Relaxed point defects in Ag2CdGeS4 (Pna21)

Each is one defect in a periodic cell, named by the atoms that it adds and removes. Nearby atoms may have rearranged, and its site needn't be the most stable one. Unless it was free, the lattice is the bulk crystal's, which may come from another functional.

Ge in place of one Ag atom (Ag15Cd8Ge9S32, charge +2, atomic moments summing to 0.7 μB), loosely relaxed in r2SCAN:
64
Lattice="0 8.0412 -6.6392 0 8.0412 6.6392 13.8203 0 0" pbc="T T T"
S 2.279 7.857 -5.919
S 9.161 7.94 -5.935
Ag 12.737 6.122 -3.384
Ag 2.182 8.093 -3.386
Cd 9.075 8.122 -3.386
Ge 12.571 10.124 -3.354
Ag 5.891 6.005 -3.3
Ge 5.672 9.989 -3.332
S 11.542 8.263 -2.661
S 4.646 3.833 -2.615
S 11.597 3.903 -2.632
S 4.618 8.14 -2.612
S 4.624 11.852 -2.637
S 11.553 11.982 -2.639
S 0.839 10.046 -2.531
S 7.75 10.113 -2.543
S 1.222 6.016 -2.25
S 8.196 6.029 -2.238
Ag 11.563 8.061 -0.171
Ag 4.688 12.084 -0.155
Ag 4.75 4.031 -0.115
Cd 11.582 4.095 -0.06
Cd 4.809 7.949 -0.093
Cd 11.606 12.131 -0.089
Ag 1.075 1.923 -0.02
Ag 7.95 2.07 0.007
Ge 1.18 5.915 -0.028
Ge 8.161 6.079 -0.012
Ag 1.081 9.963 0.019
Ag 7.953 10.12 0.006
Ge 1.237 14.067 0.018
Ge 8.158 14.119 -0.006
Cd 4.741 15.952 0.043
S 2.287 4.109 0.641
S 9.162 4.21 0.706
S 12.934 6.109 0.74
S 9.17 7.942 0.7
S 2.257 12.19 0.653
S 9.186 12.258 0.709
S 12.954 14.155 0.696
S 6.068 5.971 0.794
S 2.275 7.801 0.754
S 6.07 13.969 0.79
S 12.575 10.059 1.044
S 5.632 1.982 1.078
S 12.601 2.058 1.056
S 5.608 10.046 1.06
Cd 2.23 3.874 3.167
Ag 9.112 4.024 3.213
Cd 9.091 8.079 3.238
Ag 9.141 12.024 3.223
Cd 2.244 12.052 3.217
Ag 12.775 6.078 3.281
Ge 2.24 8.04 3.276
Ge 5.67 10.046 3.27
Ge 12.515 10.065 3.253
Ag 5.837 5.964 3.35
S 4.599 8.139 4.043
S 11.553 8.215 4.017
S 0.887 9.962 4.045
S 7.733 10.067 4.09
S 1.317 6.079 4.322
S 8.132 6.044 4.403
Ag 11.564 8.1 6.537

Ge in place of one Cd atom (Ag16Cd7Ge9S32, charge +2), relaxed in r2SCAN:
64
Lattice="0 8.0412 -6.6392 0 8.0412 6.6392 13.8203 0 0" pbc="T T T"
S 2.273 7.787 -5.997
S 9.169 7.939 -5.911
Ag 12.796 6.097 -3.379
Ag 2.205 7.976 -3.443
Cd 9.107 8.2 -3.351
Ge 5.614 9.899 -3.395
Ge 12.562 10.209 -3.41
Ag 5.901 5.927 -3.331
Ge 2.213 11.994 -3.343
S 11.566 3.922 -2.676
S 11.658 8.31 -2.654
S 1.019 10.158 -2.686
S 4.413 11.832 -2.682
S 4.642 3.817 -2.597
S 4.618 8.086 -2.61
S 7.656 10.204 -2.562
S 11.579 12.015 -2.6
S 1.272 5.951 -2.186
S 8.203 6.097 -2.247
Ag 4.66 3.984 -0.112
Cd 11.589 4.129 -0.136
Ag 11.555 8.084 -0.142
Ag 1.091 10 -0.065
Ag 4.689 12.083 -0.148
Cd 4.741 15.95 -0.105
Ag 1.11 1.975 0.026
Ag 7.968 2.063 -0.023
Ge 1.183 6.052 0.036
Ge 8.149 6.083 -0.018
Cd 4.776 7.941 -0.043
Ag 7.947 10.108 -0.005
Cd 11.604 12.112 -0.014
Ge 1.266 13.939 0.027
Ge 8.152 14.125 -0.019
S 9.175 4.216 0.684
S 2.286 7.865 0.678
S 9.159 7.944 0.702
S 2.296 12.117 0.728
S 9.167 12.255 0.687
S 12.979 14.145 0.676
S 6.053 5.932 0.777
S 12.921 6.119 0.762
S 6.059 13.986 0.761
S 5.628 1.955 1.043
S 12.592 2.084 1.025
S 2.256 4.145 0.99
S 5.622 10.047 1.071
S 12.628 10.058 1.061
Ag 9.152 4.066 3.193
Ag 2.173 8.025 3.171
Ag 9.098 12.076 3.197
Ag 5.79 5.962 3.339
Ag 12.802 6.128 3.309
Cd 9.09 8.11 3.255
Ge 5.665 9.989 3.302
Ge 12.591 10.094 3.295
Cd 2.213 11.908 3.294
S 4.601 8.149 4.006
S 11.559 8.236 4.004
S 0.858 9.944 4.124
S 7.754 10.11 4.073
S 1.39 5.827 4.281
S 8.109 6.051 4.388
Ag 11.565 8.087 6.517

Ge in place of one Cd atom (Ag16Cd7Ge9S32, charge +1, atomic moments summing to 0.7 μB), relaxed in r2SCAN:
64
Lattice="0 8.0412 -6.6392 0 8.0412 6.6392 13.8203 0 0" pbc="T T T"
S 2.268 7.825 -5.969
S 9.172 7.94 -5.928
Ag 12.755 6.089 -3.365
Ag 2.217 8.051 -3.436
Cd 9.097 8.157 -3.373
Ge 5.653 9.955 -3.352
Ge 12.565 10.155 -3.37
Ge 2.206 11.965 -3.381
Ag 5.88 5.938 -3.321
S 4.64 3.807 -2.617
S 11.552 3.906 -2.643
S 4.637 8.117 -2.615
S 11.587 8.275 -2.645
S 0.904 10.064 -2.585
S 7.729 10.16 -2.56
S 4.55 11.834 -2.616
S 11.573 11.993 -2.61
S 1.251 6.005 -2.268
S 8.187 6.073 -2.243
Ag 4.679 4.002 -0.124
Cd 11.612 4.123 -0.097
Cd 4.744 7.936 -0.056
Ag 11.569 8.078 -0.136
Ag 4.697 12.071 -0.11
Cd 4.729 15.98 -0.078
Ag 1.084 1.969 -0.002
Ag 7.958 2.07 -0.009
Ge 1.214 6.022 -0.042
Ge 8.149 6.084 -0.013
Ag 1.078 10.007 -0.022
Ag 7.95 10.112 -0.004
Cd 11.614 12.139 -0.043
Ge 1.252 13.987 0.016
Ge 8.149 14.128 -0.02
S 2.26 4.158 0.735
S 9.18 4.22 0.686
S 12.953 6.117 0.737
S 2.276 7.854 0.665
S 9.163 7.941 0.708
S 2.284 12.152 0.73
S 9.172 12.263 0.689
S 12.967 14.155 0.712
S 6.057 5.945 0.777
S 6.059 14.005 0.767
S 5.634 1.979 1.071
S 12.58 2.063 1.053
S 5.634 10.022 1.075
S 12.59 10.075 1.062
Ag 9.15 4.055 3.191
Ag 2.177 7.99 3.169
Ag 9.103 12.063 3.197
Ag 5.806 5.952 3.339
Ag 12.837 6.099 3.289
Cd 9.101 8.114 3.26
Ge 5.665 9.981 3.305
Ge 12.583 10.093 3.293
Cd 2.197 11.942 3.285
S 4.61 8.139 4.017
S 11.567 8.22 3.993
S 0.856 9.95 4.087
S 7.754 10.104 4.081
S 1.355 5.875 4.363
S 8.13 6.051 4.39
Ag 11.58 8.085 6.504
